Relaxed crystal structures

Al(NH3)2Br3 (C2/m), relaxed in HSE06+D3:
{"group": "C2/m", "cell": {"a": 11.16, "b": 5.15, "c": 7.528, "beta": 130.49}, "sites": [["Al", "2a", 0, 0, 0], ["N", "4i", 0.0121, 0, 0.7503], ["H", "4i", 0.097, 0, 0.4106], ["H", "8j", 0.0707, 0.1593, 0.7601], ["Br", "2b", 0, 0.5, 0], ["Br", "4i", 0.289, 0, 0.2917]]}

Cd(NH3)2Br2 (Cmm2), relaxed in HSE06+D3:
{"group": "Cmm2", "cell": {"a": 8.372, "b": 8.395, "c": 4.122}, "sites": [["Cd", "2a", 0, 0, 0], ["Br", "4d", 0.2364, 0, 0.4929], ["N", "4e", 0, 0.2678, -0.0199], ["H", "4e", 0, 0.3192, 0.2026], ["H", "8f", 0.0971, 0.3107, 0.8602]]}

ThNBr (P4/nmm), relaxed in HSE06+D3:
{"group": "P4/nmm", "origin": 1, "cell": {"a": 4.068, "c": 7.305}, "sites": [["Th", "2c", 0, 0.5, 0.1554], ["N", "2a", 0, 0, 0], ["Br", "2c", 0, 0.5, 0.6272]]}

Li6NBr3 (R-3), relaxed in HSE06+D3:
{"group": "R-3", "cell": {"a": 6.174, "c": 14.748}, "sites": [["N", "3a", 0, 0, 0], ["Br", "3b", 0, 0, 0.5], ["Br", "6c", 0, 0, 0.2438], ["Li", "18f", 0.2263, 0.2637, 0.0745]]}

Li2(NH2)Br (Cmm2), relaxed in HSE06+D3:
{"group": "Cmm2", "cell": {"a": 5.254, "b": 5.717, "c": 4.748}, "sites": [["Li", "4c", 0.25, 0.25, 0], ["N", "2a", 0, 0, 0.1641], ["H", "4d", 0.1433, 0, 0.3105], ["Br", "2b", 0, 0.5, 0.6755]]}

Na2(NH2)Br (Cmm2), relaxed in HSE06+D3:
{"group": "Cmm2", "cell": {"a": 6.358, "b": 6.913, "c": 3.974}, "sites": [["Na", "4c", 0.25, 0.25, 0], ["N", "2a", 0, 0, 0.1651], ["H", "4d", 0.1197, 0, 0.3364], ["Br", "2b", 0, 0.5, 0.5664]]}

Li3NHBr (R3m), relaxed in r2SCAN:
{"group": "R3m", "cell": {"a": 6.097, "c": 6.841}, "sites": [["N", "3a", 0, 0, 0], ["H", "3a", 0, 0, 0.1496], ["Br", "3a", 0, 0, 0.5108], ["Li", "9b", 0.8177, 0.1823, 0.1523]]}

Ca(NH2)Br (Imma), relaxed in r2SCAN:
{"group": "Imma", "cell": {"a": 5.786, "b": 5.025, "c": 11.84}, "sites": [["Ca", "4e", 0, 0.25, 0.1027], ["N", "4e", 0, 0.25, 0.9019], ["Br", "4e", 0, 0.25, 0.3567], ["H", "8i", 0.1402, 0.25, 0.8494]]}

K2(NH2)Br (Cmm2), relaxed in r2SCAN:
{"group": "Cmm2", "cell": {"a": 7.283, "b": 7.9, "c": 4.178}, "sites": [["K", "4c", 0.25, 0.25, 0], ["N", "2a", 0, 0, 0.2263], ["H", "4d", 0.1074, 0, 0.3848], ["Br", "2b", 0, 0.5, 0.52]]}

Li3(NH2)2Br (Immm), relaxed in HSE06+D3:
{"group": "Immm", "cell": {"a": 3.92, "b": 3.955, "c": 13.598}, "sites": [["Li", "2a", 0, 0, 0], ["Li", "4j", 0.5, 0, 0.3738], ["N", "4i", 0, 0, 0.1514], ["H", "8m", 0.2054, 0, 0.1971], ["Br", "2c", 0.5, 0.5, 0]]}

Li2(NH2)Br (Pmmn), relaxed in HSE06+D3:
{"group": "Pmmn", "origin": 1, "cell": {"a": 3.797, "b": 3.93, "c": 9.583}, "sites": [["Li", "2a", 0, 0, 0.1494], ["Br", "2a", 0, 0, 0.8672], ["N", "2a", 0, 0, 0.36], ["Li", "2b", 0, 0.5, 0.3183], ["H", "4f", 0.2116, 0, 0.4251]]}

Li5N2H2Br (I4/mmm), relaxed in r2SCAN:
{"group": "I4/mmm", "cell": {"a": 4.029, "c": 14.236}, "sites": [["Li", "2a", 0, 0, 0], ["Br", "2b", 0, 0, 0.5], ["N", "4e", 0, 0, 0.1442], ["H", "4e", 0, 0, 0.2166], ["Li", "8g", 0, 0.5, 0.1358]]}

Li3(NH2)2Br (C2), relaxed in HSE06+D3:
{"group": "C2", "cell": {"a": 12.891, "b": 3.611, "c": 4.342, "beta": 108.23}, "sites": [["Li", "2a", 0, 0.05, 0], ["Li", "4c", 0.1813, 0.4087, 0.9245], ["Br", "2b", 0, 0.4796, 0.5], ["N", "4c", 0.1746, -0.0605, 0.1628], ["H", "4c", 0.2098, 0.0816, 0.3736], ["H", "4c", 0.1354, 0.7416, 0.2522]]}

Li2(NH2)Br (Pm), relaxed in HSE06+D3:
{"group": "Pm", "cell": {"a": 3.721, "b": 3.922, "c": 4.883, "beta": 90.78}, "sites": [["Li", "1a", 0, 0, 0], ["Li", "1b", 0.1062, 0.5, 0.36], ["N", "1a", 0.0336, 0, 0.3923], ["H", "1a", 0.2397, 0, 0.5313], ["H", "1a", 0.8069, 0, 0.5059], ["Br", "1b", 0.5162, 0.5, 0.9086]]}

Li3(NH2)2Br (Immm), relaxed in r2SCAN:
{"group": "Immm", "cell": {"a": 4.042, "b": 4.032, "c": 14.197}, "sites": [["Li", "2a", 0, 0, 0], ["Li", "4j", 0.5, 0, 0.3768], ["N", "4i", 0, 0, 0.146], ["H", "8m", 0.1996, 0, 0.1902], ["Br", "2c", 0.5, 0.5, 0]]}

Na3(NH2)2Br (P-1), relaxed in HSE06+D3:
{"group": "P-1", "cell": {"a": 4.48, "b": 3.838, "c": 7.747, "alpha": 81.91, "beta": 102.66, "gamma": 91.25}, "sites": [["Na", "1a", 0, 0, 0], ["Na", "2i", 0.8453, 0.3291, 0.3507], ["Br", "1e", 0.5, 0.5, 0], ["N", "2i", 0.1608, 0.8434, 0.3389], ["H", "2i", 0.3164, 1.0277, 0.382], ["H", "2i", 0.2889, 0.6979, 0.2811]]}
